Relaxed structures from a DFT study of C on Si's site near the interface of SiO2 on the polar faces of 4H-SiC

They can include metastable forms and reference structures, such as a clean host or a free molecule. Learned potentials proposed many of the starting structures, and made any amorphous part.

A periodic cell (C92H8O63Si119, charge -1, net moment 1 μB), relaxed in r2SCAN:
282
Lattice="11.0972 0 0 -0.4268 11.089 0 -0.8096 0.6209 25.9901" pbc="T T T"
C 4.06 4.638 0.506
C 4.934 1.636 0.645
C 3.168 7.629 0.625
C 7.959 1.046 0.736
C 0.971 5.305 0.731
C 6.156 6.867 0.701
C 8.275 9.032 0.701
C 10.849 0.115 0.762
C 1.885 2.385 0.76
C 10.012 3.057 0.784
C 7.032 3.895 0.778
C 9.183 6.072 0.815
C 0.182 8.292 0.802
C 5.302 9.819 0.781
C 2.316 10.564 0.757
Si 3.626 2.901 1.238
Si 2.752 5.857 1.177
Si 5.737 5.134 1.301
Si 4.875 8.089 1.336
Si 1.893 8.822 1.346
Si 7.032 10.325 1.275
Si 1.458 0.664 1.383
Si 6.595 2.18 1.352
Si 0.605 3.583 1.388
Si 8.736 4.323 1.395
Si -0.227 6.59 1.441
Si 7.852 7.325 1.356
Si 9.982 9.502 1.381
Si 4.033 11.046 1.364
Si 9.631 1.37 1.496
C 2.749 5.849 3.128
C 6.592 2.158 3.236
C 3.619 2.905 3.162
C 5.726 5.118 3.197
C 7.873 7.324 3.235
C 4.876 8.077 3.216
C 1.904 8.809 3.232
C 7.034 10.317 3.19
C 4.033 11.041 3.239
C 1.466 0.671 3.259
C 9.601 1.394 3.328
C 0.618 3.615 3.263
C 8.733 4.362 3.265
C -0.224 6.577 3.293
C 10 9.524 3.26
Si 2.34 4.133 3.83
Si 4.447 6.347 3.834
Si 6.59 8.576 3.843
Si 6.17 0.435 3.866
Si 3.183 1.185 3.86
Si 0.21 1.9 3.925
Si 8.297 2.637 3.896
Si 5.308 3.394 3.852
Si 10.443 4.849 3.899
Si 7.435 5.6 3.865
Si 1.495 7.077 3.862
Si 9.577 7.808 3.9
Si 3.605 9.312 3.871
Si 0.62 10.028 3.89
Si 8.728 10.756 3.902
C 2.343 4.137 5.74
C 4.451 6.353 5.734
C 6.588 8.573 5.736
C 6.169 0.424 5.751
C 3.181 1.183 5.753
C 0.202 1.903 5.795
C 8.295 2.637 5.772
C 5.311 3.391 5.75
C 10.44 4.854 5.774
C 7.437 5.602 5.753
C 1.49 7.079 5.756
C 9.576 7.811 5.782
C 3.606 9.31 5.759
C 0.626 10.03 5.783
C 8.73 10.762 5.774
Si 1.483 0.674 6.412
Si 9.58 1.401 6.395
Si 6.583 2.143 6.389
Si 3.61 2.899 6.396
Si 0.64 3.635 6.391
Si 8.723 4.366 6.383
Si 5.724 5.123 6.384
Si 2.763 5.856 6.405
Si -0.221 6.583 6.386
Si 7.85 7.333 6.387
Si 4.884 8.079 6.386
Si 1.916 8.798 6.413
Si 10.011 9.536 6.412
Si 7.02 10.286 6.401
Si 4.032 11.036 6.395
C 1.479 0.675 8.296
C 9.58 1.401 8.261
C 6.578 2.136 8.265
C 3.609 2.893 8.288
C 0.645 3.638 8.264
C 8.725 4.365 8.255
C 5.717 5.133 8.269
C 2.763 5.862 8.305
C -0.221 6.587 8.258
C 7.837 7.337 8.267
C 4.89 8.097 8.265
C 1.923 8.791 8.307
C 10.016 9.537 8.29
C 7.029 10.292 8.27
C 4.024 11.036 8.268
Si 9.145 6.124 8.841
Si 7.873 0.924 8.928
Si 1.909 2.405 8.934
Si 10.039 3.116 8.86
Si 6.983 3.869 8.851
Si 4.025 4.611 8.937
Si 1.052 5.358 8.926
Si 6.114 6.871 8.949
Si 0.208 8.303 8.915
Si 8.291 9.057 8.913
Si 2.341 10.529 8.925
Si -0.664 11.271 8.917
Si 4.878 1.653 8.953
Si 3.242 7.583 8.976
Si 5.318 9.827 8.958
C 10.054 3.112 10.718
C 6.974 3.863 10.696
C 9.114 6.137 10.687
C 5.351 9.947 10.747
C 7.905 0.954 10.831
C 1.899 2.408 10.839
C 4.016 4.599 10.838
C 1.041 5.354 10.83
C 0.234 8.286 10.801
C 8.298 9.054 10.8
C 2.339 10.528 10.806
C -0.665 11.275 10.806
C 4.864 1.682 10.876
C 5.997 6.891 10.89
C 3.363 7.552 10.924
Si 8.718 4.361 11.112
Si 1.478 0.666 11.415
Si 6.6 2.165 11.449
Si 5.738 5.09 11.413
Si -0.278 6.567 11.406
Si 7.804 7.329 11.396
Si 1.97 8.792 11.43
Si 10.023 9.537 11.402
Si 6.984 10.295 11.404
Si 4.065 10.988 11.445
Si 9.592 1.437 11.456
Si 3.592 2.9 11.51
Si 0.602 3.627 11.464
Si 2.77 5.84 11.482
C 4.793 7.628 11.615
C 8.73 4.326 12.836
C 4.885 7.959 13.203
C 1.472 0.662 13.275
C 5.806 5.043 13.286
C -0.301 6.526 13.31
C 7.885 7.256 13.276
C 1.871 8.782 13.295
C 10.012 9.546 13.275
C 7.009 10.268 13.302
C 9.579 1.44 13.44
C 6.614 2.158 13.391
C 0.554 3.613 13.423
C 2.757 5.829 13.384
C 4.023 10.959 13.384
C 3.573 2.901 13.478
Si 7.62 5.424 13.801
Si 9.572 7.804 13.846
Si 6.163 0.401 13.95
Si 8.346 2.864 13.888
Si 10.184 4.783 13.863
Si 4.536 6.263 13.896
Si 1.408 7.061 13.903
Si 6.62 8.506 13.872
Si 3.579 9.174 13.939
Si 0.616 10.029 13.889
Si 8.707 10.76 13.919
Si 3.169 1.117 13.958
Si 0.218 1.857 13.997
Si 5.341 3.385 13.975
Si 2.234 4.17 14.059
C 8.708 4.399 15.159
H 1.235 7.156 15.349
O 4.788 6.158 15.542
O 9.471 7.925 15.479
O 6.902 8.548 15.533
O 0.678 10.191 15.543
O 6.052 0.413 15.576
O 2.965 1.003 15.597
O 5.501 3.605 15.613
O 3.423 8.864 15.578
O 8.682 10.497 15.556
O 0.426 1.642 15.664
O 1.983 4.452 15.684
Si 8.396 8.983 16.095
Si 1.535 0.531 16.216
H 8.687 4.443 16.245
Si 5.184 4.914 16.511
Si 6.212 0.722 17.132
H 10.392 1.706 17.089
Si 2.402 5.128 17.101
O 2.445 6.745 17.088
Si 3.116 8.227 17.053
O 7.431 1.766 17.315
O 3.885 4.574 17.42
O 6.276 5.282 17.647
O 4.873 1.42 17.747
O 8.665 8.932 17.669
O 4.555 8.15 17.778
O 1.219 11.508 17.824
O 6.076 10.384 17.867
O 10.002 1.504 17.953
O 2.139 9.128 17.994
O 1.509 4.592 18.345
Si 8.594 2.134 18.373
O 8.72 3.756 18.511
Si 5.574 9.044 18.636
O 8.941 6.463 18.689
Si 8.368 7.967 18.92
Si 1.498 10.309 18.902
Si 4.557 2.198 19.135
O 6.76 8.038 19.082
Si 5.879 5.023 19.236
O 2.997 2.596 19.281
O 5.499 3.462 19.391
Si 8.695 5.059 19.473
O 0.087 9.968 19.612
Si 1.889 3.699 19.656
H 4.826 5.906 19.725
O 8.146 1.444 19.772
O 4.845 9.537 19.979
O 7.222 5.212 20.128
O 0.532 2.991 20.194
O 9.055 8.577 20.238
O 2.506 10.651 20.15
O 4.965 1.155 20.295
O 9.793 4.852 20.638
Si 4.056 10.753 20.664
Si -0.994 9.675 20.778
O 2.439 4.636 20.893
Si 8.672 1.148 21.263
Si -0.519 3.591 21.288
O 9.268 10.974 21.27
O 9.528 2.455 21.722
O 1.053 6.689 21.754
O -0.229 9.017 22.05
O 7.358 0.907 22.204
Si 1.649 5.237 22.182
O 4.518 10.658 22.218
O 0.402 4.211 22.494
Si 0.197 7.637 22.75
Si 5.621 11.516 23.06
O 9.967 6.8 23.202
O 2.524 5.502 23.518
O 5.217 1.569 23.817
O 1.145 7.925 24.036
O 8.835 4.467 24.1
O 4.12 3.704 24.227
O 9.764 2.04 24.32
O 5.075 5.997 24.31
O 3.935 8.19 24.269
O 6.675 8.251 24.281
O 2.384 10.122 24.334
O 8.706 10.384 24.331
O 6.157 10.655 24.305
O -0.002 11.247 24.332
O 2.624 1.589 24.366
Si 9.591 5.885 24.475
Si 3.678 5.178 24.615
Si 4.08 2.206 24.751
Si 5.318 7.519 24.826
Si 2.44 8.567 24.768
Si 7.314 9.676 24.84
Si 1.498 11.326 24.907
Si 9.631 11.633 24.891
Si 8.797 3.13 25.05
O 7.442 2.15 25.325
O -0.092 5.676 25.287
O 8.548 6.771 25.354
H 0.993 3.018 25.655
H 6.254 4.505 25.674
H -0.648 8.865 25.697
H 4.461 10.451 25.679

A periodic cell (C92H8O63Si119), relaxed in r2SCAN:
282
Lattice="11.0972 0 0 -0.4268 11.089 0 -0.8096 0.6209 25.9901" pbc="T T T"
C 4.058 4.628 0.507
C 4.931 1.628 0.649
C 3.167 7.619 0.627
C 7.958 1.035 0.739
C 0.969 5.295 0.73
C 6.155 6.857 0.702
C 8.273 9.022 0.702
C 10.848 0.106 0.765
C 1.884 2.375 0.763
C 10.011 3.045 0.788
C 7.03 3.883 0.779
C 9.181 6.061 0.815
C 0.179 8.283 0.805
C 5.301 9.81 0.784
C 2.315 10.554 0.76
Si 3.624 2.891 1.237
Si 2.75 5.846 1.172
Si 5.735 5.123 1.296
Si 4.874 8.079 1.333
Si 1.892 8.812 1.343
Si 7.03 10.315 1.272
Si 1.457 0.654 1.382
Si 6.593 2.169 1.351
Si 0.603 3.572 1.386
Si 8.735 4.312 1.391
Si -0.228 6.579 1.438
Si 7.851 7.315 1.352
Si 9.98 9.493 1.379
Si 4.031 11.037 1.363
Si 9.631 1.358 1.497
C 2.747 5.837 3.128
C 6.591 2.145 3.24
C 3.617 2.892 3.168
C 5.725 5.105 3.197
C 7.872 7.313 3.235
C 4.874 8.066 3.218
C 1.901 8.798 3.233
C 7.031 10.306 3.194
C 4.032 11.03 3.243
C 1.466 0.661 3.265
C 9.599 1.381 3.334
C 0.616 3.602 3.266
C 8.732 4.351 3.265
C -0.225 6.566 3.292
C 9.996 9.515 3.263
Si 5.307 3.382 3.848
Si 2.338 4.12 3.827
Si 4.444 6.334 3.825
Si 6.589 8.565 3.837
Si 6.168 0.422 3.865
Si 3.183 1.171 3.862
Si 0.207 1.889 3.925
Si 8.295 2.626 3.893
Si 10.442 4.837 3.895
Si 7.434 5.589 3.858
Si 1.494 7.066 3.856
Si 9.577 7.797 3.893
Si 3.602 9.301 3.866
Si 0.616 10.018 3.886
Si 8.722 10.744 3.904
C 2.341 4.121 5.743
C 4.449 6.337 5.729
C 6.586 8.56 5.736
C 6.166 0.411 5.761
C 3.183 1.165 5.768
C 0.198 1.891 5.801
C 8.293 2.626 5.774
C 5.31 3.378 5.752
C 10.439 4.843 5.774
C 7.437 5.591 5.751
C 1.489 7.067 5.755
C 9.577 7.8 5.778
C 3.603 9.298 5.76
C 0.62 10.021 5.783
C 8.718 10.748 5.788
Si 1.479 0.661 6.411
Si 9.574 1.389 6.394
Si 6.582 2.134 6.384
Si 3.61 2.886 6.394
Si 0.636 3.624 6.389
Si 8.723 4.356 6.377
Si 5.725 5.111 6.372
Si 2.76 5.842 6.394
Si -0.222 6.572 6.379
Si 7.854 7.322 6.374
Si 4.88 8.061 6.362
Si 1.908 8.789 6.401
Si 10.007 9.524 6.407
Si 7.007 10.27 6.408
Si 4.037 11.015 6.402
C 4.882 8.06 8.243
C 1.476 0.665 8.3
C 9.57 1.387 8.267
C 6.576 2.127 8.267
C 3.611 2.878 8.294
C 0.641 3.627 8.268
C 8.725 4.355 8.254
C 5.72 5.12 8.262
C 2.76 5.846 8.3
C -0.221 6.578 8.255
C 7.845 7.33 8.256
C 1.914 8.787 8.298
C 10.011 9.529 8.291
C 7.002 10.27 8.306
C 4.037 11.005 8.306
Si 6.985 3.862 8.845
Si 9.149 6.113 8.835
Si 7.863 0.912 8.923
Si 4.882 1.639 8.947
Si 1.906 2.397 8.933
Si 10.033 3.105 8.859
Si 4.029 4.601 8.929
Si 1.051 5.35 8.92
Si 6.132 6.855 8.919
Si 3.222 7.571 8.947
Si 0.202 8.294 8.911
Si 8.296 9.042 8.915
Si 2.328 10.518 8.928
Si -0.668 11.262 8.917
Si 5.296 9.74 8.951
C 10.041 3.096 10.721
C 6.966 3.876 10.695
C 9.125 6.128 10.683
C 7.847 0.904 10.831
C 1.902 2.406 10.839
C 4.03 4.591 10.834
C 1.06 5.366 10.829
C 6.024 6.96 10.849
C 0.224 8.285 10.799
C 8.306 9.044 10.806
C 2.32 10.523 10.812
C -0.673 11.271 10.809
C 4.884 1.61 10.873
C 3.377 7.615 10.886
C 5.26 9.583 10.888
Si 8.719 4.359 11.113
Si 1.466 0.672 11.421
Si 5.739 5.133 11.398
Si -0.272 6.566 11.409
Si 7.83 7.321 11.398
C 4.898 8.054 11.439
Si 1.944 8.793 11.431
Si 10.027 9.537 11.41
Si 6.992 10.234 11.447
Si 9.571 1.415 11.462
Si 6.592 2.168 11.461
Si 3.599 2.879 11.51
Si 0.605 3.628 11.467
Si 2.799 5.864 11.469
Si 4.023 10.939 11.489
C 8.732 4.334 12.837
C 4.907 8.043 13.186
C 1.471 0.673 13.277
C 5.809 5.075 13.265
C -0.295 6.532 13.31
C 7.892 7.266 13.281
C 1.871 8.793 13.297
C 10.014 9.553 13.28
C 7.013 10.276 13.323
C 9.574 1.447 13.441
C 6.61 2.175 13.394
C 0.558 3.624 13.42
C 2.777 5.855 13.368
C 4.015 10.971 13.401
C 3.578 2.912 13.471
Si 7.626 5.437 13.802
Si 8.346 2.877 13.895
Si 10.186 4.791 13.865
Si 4.553 6.313 13.867
Si 1.414 7.071 13.902
Si 9.581 7.81 13.857
Si 6.636 8.518 13.905
Si 0.616 10.04 13.898
Si 8.718 10.77 13.935
Si 6.162 0.421 13.965
Si 3.16 1.137 13.97
Si 0.218 1.87 14
Si 5.34 3.416 13.968
Si 3.571 9.195 13.965
Si 2.242 4.191 14.051
C 8.707 4.409 15.161
H 1.246 7.155 15.347
O 4.815 6.231 15.507
O 9.486 7.934 15.486
O 0.679 10.207 15.546
O 6.051 0.427 15.581
O 2.957 1.023 15.603
O 5.502 3.666 15.595
O 6.923 8.554 15.554
O 3.413 8.887 15.59
O 8.693 10.505 15.566
O 0.421 1.656 15.662
O 1.986 4.483 15.668
Si 8.418 8.992 16.118
Si 1.528 0.547 16.229
H 8.684 4.452 16.247
Si 5.193 4.981 16.493
Si 6.218 0.73 17.143
H 10.393 1.74 17.109
Si 2.397 5.158 17.094
O 2.432 6.774 17.078
Si 3.111 8.252 17.073
O 7.433 1.779 17.314
O 3.892 4.632 17.389
O 6.282 5.337 17.63
O 4.872 1.416 17.747
O 8.689 8.944 17.686
O 1.636 0.437 17.832
O 4.555 8.166 17.782
O 6.094 10.387 17.856
O 9.997 1.51 17.961
O 2.136 9.155 18.006
O 1.512 4.609 18.332
Si 8.59 2.147 18.383
O 8.719 3.769 18.506
Si 5.58 9.059 18.641
O 8.947 6.474 18.69
Si 8.375 7.975 18.936
Si 1.493 10.332 18.92
Si 4.561 2.217 19.127
O 6.765 8.053 19.082
Si 5.884 5.048 19.22
O 3.003 2.624 19.257
O 5.51 3.483 19.341
Si 8.698 5.07 19.474
Si 1.891 3.718 19.648
O 0.085 9.984 19.627
H 4.823 5.92 19.713
O 8.139 1.456 19.778
O 4.846 9.572 19.97
O 7.221 5.228 20.119
O 0.535 3.006 20.182
O 2.507 10.681 20.157
O 4.964 1.188 20.3
O 9.058 8.581 20.255
O 9.793 4.86 20.638
Si 4.058 10.783 20.666
Si -0.995 9.684 20.794
O 2.442 4.654 20.882
Si 8.672 1.159 21.27
Si -0.513 3.599 21.284
O 9.262 10.982 21.278
O 9.535 2.463 21.72
O 1.052 6.698 21.753
O -0.231 9.024 22.064
O 7.361 0.921 22.215
Si 1.652 5.248 22.176
O 4.521 10.675 22.217
O 0.41 4.217 22.488
Si 0.193 7.639 22.754
Si 5.626 11.522 23.067
O 9.966 6.795 23.204
O 2.528 5.509 23.513
O 5.224 1.569 23.834
O 1.139 7.918 24.045
O 8.833 4.458 24.103
O 4.105 3.696 24.227
O 9.765 2.03 24.32
O 5.078 5.985 24.315
O 3.934 8.177 24.271
O 6.676 8.24 24.283
O 2.388 10.113 24.338
O 8.707 10.373 24.335
O 6.157 10.646 24.305
O -0.002 11.234 24.336
O 2.622 1.578 24.369
Si 9.591 5.876 24.473
Si 3.676 5.172 24.611
Si 4.076 2.2 24.753
Si 5.319 7.508 24.824
Si 2.439 8.557 24.768
Si 7.314 9.667 24.838
Si 1.498 11.315 24.907
Si 9.631 11.623 24.89
Si 8.798 3.119 25.049
O 7.445 2.137 25.33
O -0.093 5.661 25.288
O 8.55 6.763 25.356
H 0.992 3.007 25.657
H 6.252 4.491 25.675
H -0.651 8.856 25.699
H 4.46 10.442 25.681

A periodic cell (C92H8O63Si119, charge +1, net moment 1 μB), relaxed in r2SCAN:
282
Lattice="11.0972 0 0 -0.4268 11.089 0 -0.8096 0.6209 25.9901" pbc="T T T"
C 4.055 4.628 0.507
C 4.928 1.627 0.646
C 3.164 7.618 0.627
C 7.953 1.035 0.739
C 0.964 5.295 0.726
C 6.15 6.857 0.703
C 8.268 9.022 0.703
C 10.844 0.106 0.764
C 1.88 2.376 0.76
C 10.005 3.045 0.786
C 7.025 3.883 0.782
C 9.175 6.061 0.814
C 0.175 8.283 0.803
C 5.296 9.809 0.783
C 2.311 10.554 0.756
Si 3.621 2.89 1.231
Si 2.746 5.846 1.165
Si 6.588 2.168 1.35
Si 5.73 5.124 1.293
Si 7.845 7.315 1.35
Si 4.869 8.078 1.33
Si 1.888 8.812 1.337
Si 7.025 10.315 1.268
Si 1.453 0.655 1.376
Si 0.597 3.572 1.379
Si 8.729 4.311 1.388
Si -0.234 6.579 1.432
Si 9.974 9.494 1.374
Si 4.027 11.037 1.358
Si 9.626 1.358 1.493
C 2.74 5.834 3.127
C 6.584 2.145 3.243
C 3.613 2.889 3.168
C 5.719 5.105 3.199
C 7.864 7.313 3.238
C 4.868 8.065 3.219
C 1.894 8.799 3.231
C 7.022 10.305 3.195
C 4.027 11.029 3.243
C 1.461 0.662 3.262
C 9.591 1.38 3.333
C 0.608 3.601 3.262
C 8.725 4.35 3.267
C -0.233 6.565 3.29
C 9.988 9.514 3.261
Si 5.301 3.383 3.847
Si 2.33 4.115 3.816
Si 4.438 6.333 3.819
Si 1.485 7.064 3.845
Si 6.58 8.565 3.835
Si 6.161 0.422 3.863
Si 3.178 1.169 3.858
Si 0.2 1.887 3.918
Si 8.289 2.626 3.89
Si 10.435 4.837 3.889
Si 7.427 5.589 3.856
Si 9.569 7.797 3.887
Si 3.596 9.301 3.859
Si 0.607 10.021 3.873
Si 8.713 10.744 3.898
C 2.331 4.11 5.733
C 4.439 6.335 5.73
C 1.479 7.065 5.746
C 6.574 8.559 5.744
C 6.159 0.412 5.766
C 3.18 1.16 5.774
C 0.189 1.887 5.798
C 8.286 2.626 5.777
C 5.304 3.382 5.761
C 10.431 4.841 5.773
C 7.43 5.593 5.757
C 9.568 7.801 5.779
C 3.593 9.298 5.76
C 0.606 10.025 5.771
C 8.707 10.747 5.787
Si 1.472 0.66 6.403
Si 9.567 1.388 6.388
Si 6.576 2.136 6.383
Si 3.604 2.884 6.39
Si 0.627 3.618 6.379
Si 8.716 4.355 6.374
Si 5.719 5.117 6.374
Si 2.746 5.828 6.369
Si -0.231 6.571 6.369
Si 7.847 7.324 6.371
Si 4.865 8.058 6.358
Si 1.889 8.794 6.375
Si 9.997 9.527 6.396
Si 6.998 10.27 6.404
Si 4.034 11.011 6.402
C 1.473 0.663 8.3
C 9.562 1.383 8.268
C 6.571 2.13 8.274
C 3.609 2.875 8.297
C 0.629 3.617 8.264
C 8.717 4.356 8.258
C 5.715 5.133 8.284
C 2.738 5.82 8.267
C -0.233 6.577 8.254
C 7.837 7.337 8.264
C 4.851 8.053 8.261
C 1.884 8.797 8.266
C 10 9.535 8.287
C 6.993 10.268 8.315
C 4.04 10.996 8.326
Si 6.98 3.867 8.849
Si 9.141 6.112 8.83
Si 7.858 0.915 8.921
Si 4.879 1.638 8.95
Si 1.902 2.396 8.928
Si 10.024 3.1 8.855
Si 4.019 4.603 8.922
Si 1.032 5.336 8.907
Si 6.126 6.877 8.92
Si 3.149 7.549 8.879
Si 0.182 8.297 8.897
Si 8.295 9.049 8.91
Si 2.322 10.513 8.918
Si -0.671 11.264 8.913
Si 5.3 9.724 8.953
C 10.032 3.089 10.721
C 6.962 3.888 10.703
C 9.125 6.125 10.685
C 3.001 7.503 10.738
C 7.852 0.918 10.837
C 1.906 2.407 10.839
C 4.031 4.601 10.833
C 1.02 5.329 10.823
C 0.171 8.294 10.793
C 8.304 9.056 10.813
C 2.33 10.514 10.81
C -0.667 11.277 10.811
C 4.89 1.604 10.882
C 6.032 7.016 10.895
C 5.295 9.55 10.935
Si 8.719 4.355 11.12
Si 1.477 0.677 11.422
Si 5.74 5.138 11.419
Si -0.273 6.563 11.411
Si 7.896 7.334 11.425
Si 1.875 8.806 11.422
Si 10.022 9.554 11.418
Si 9.581 1.421 11.47
Si 6.593 2.179 11.472
Si 3.603 2.879 11.515
Si 0.592 3.61 11.469
Si 2.744 5.816 11.463
Si 7.049 10.274 11.477
Si 4.024 10.942 11.514
C 5.28 8.167 11.595
C 8.749 4.34 12.844
C 4.981 8.065 13.145
C 1.488 0.681 13.278
C 5.832 5.077 13.271
C -0.276 6.537 13.313
C 7.922 7.272 13.301
C 1.889 8.799 13.285
C 10.031 9.562 13.289
C 7.04 10.29 13.345
C 9.591 1.457 13.449
C 6.625 2.184 13.404
C 0.573 3.629 13.422
C 2.797 5.869 13.36
C 4.033 10.986 13.411
C 3.592 2.922 13.477
Si 7.65 5.435 13.819
Si 8.364 2.884 13.908
Si 10.206 4.794 13.873
Si 4.584 6.312 13.853
Si 1.435 7.08 13.903
Si 9.618 7.82 13.878
Si 3.591 9.219 13.949
Si 0.638 10.052 13.905
Si 6.18 0.439 13.985
Si 3.17 1.151 13.983
Si 0.237 1.879 14.01
Si 5.353 3.422 13.982
Si 6.711 8.541 13.954
Si 8.75 10.787 13.962
Si 2.256 4.202 14.06
C 8.726 4.414 15.171
H 1.268 7.17 15.346
O 4.846 6.256 15.488
O 9.527 7.948 15.504
O 0.702 10.213 15.549
O 6.062 0.431 15.592
O 2.971 1.03 15.611
O 5.52 3.687 15.599
O 6.973 8.567 15.589
O 3.455 8.866 15.556
O 8.731 10.52 15.587
O 0.44 1.662 15.665
O 1.991 4.505 15.666
Si 1.542 0.554 16.244
Si 8.473 9.009 16.157
H 8.703 4.458 16.257
Si 5.21 5.008 16.496
H 10.417 1.769 17.135
Si 2.406 5.177 17.098
O 2.449 6.794 17.066
Si 3.14 8.265 17.064
Si 6.24 0.74 17.159
O 7.454 1.79 17.308
O 3.904 4.656 17.375
O 6.296 5.361 17.63
O 8.739 8.957 17.718
O 1.639 0.445 17.843
O 4.889 1.419 17.754
O 4.587 8.182 17.762
O 6.129 10.395 17.856
O 10.009 1.512 17.972
O 2.169 9.184 17.978
O 1.524 4.625 18.331
Si 8.603 2.155 18.392
O 8.732 3.777 18.502
Si 5.604 9.07 18.641
O 8.966 6.478 18.691
Si 1.507 10.332 18.924
Si 8.399 7.976 18.958
Si 4.572 2.227 19.131
O 6.788 8.06 19.077
O 3.016 2.64 19.244
Si 5.9 5.06 19.223
O 5.525 3.494 19.326
Si 8.716 5.074 19.479
Si 1.902 3.729 19.649
O 0.102 9.962 19.623
H 4.836 5.931 19.713
O 8.141 1.462 19.78
O 4.857 9.583 19.958
O 7.237 5.236 20.119
O 0.547 3.013 20.176
O 2.519 10.682 20.157
O 4.968 1.199 20.307
O 9.073 8.572 20.281
O 9.808 4.861 20.641
Si 4.07 10.789 20.668
Si -0.976 9.683 20.803
O 2.452 4.664 20.881
Si 8.683 1.159 21.27
Si -0.499 3.598 21.285
O 9.279 10.986 21.265
O 9.548 2.462 21.716
O 1.053 6.7 21.754
O -0.213 9.034 22.076
O 7.374 0.917 22.217
Si 1.659 5.253 22.177
O 4.535 10.672 22.215
O 0.423 4.214 22.489
Si 0.195 7.639 22.759
Si 5.635 11.524 23.068
O 9.963 6.799 23.202
O 2.533 5.516 23.514
O 5.226 1.571 23.826
O 8.826 4.46 24.102
O 1.137 7.91 24.054
O 4.105 3.696 24.226
O 9.755 2.029 24.318
O 5.082 5.983 24.319
O 3.933 8.176 24.272
O 6.675 8.242 24.283
O 2.384 10.111 24.335
O 8.707 10.37 24.335
O 6.158 10.651 24.311
O -0.004 11.239 24.333
O 2.623 1.577 24.366
Si 9.585 5.878 24.47
Si 3.678 5.173 24.609
Si 4.077 2.199 24.747
Si 5.318 7.508 24.822
Si 2.438 8.555 24.766
Si 7.313 9.666 24.837
Si 1.496 11.315 24.901
Si 9.627 11.623 24.886
Si 8.789 3.12 25.045
O 7.436 2.138 25.332
O -0.1 5.658 25.287
O 8.545 6.764 25.356
H 0.991 3.008 25.654
H 6.246 4.491 25.677
H -0.657 8.857 25.697
H 4.455 10.44 25.68
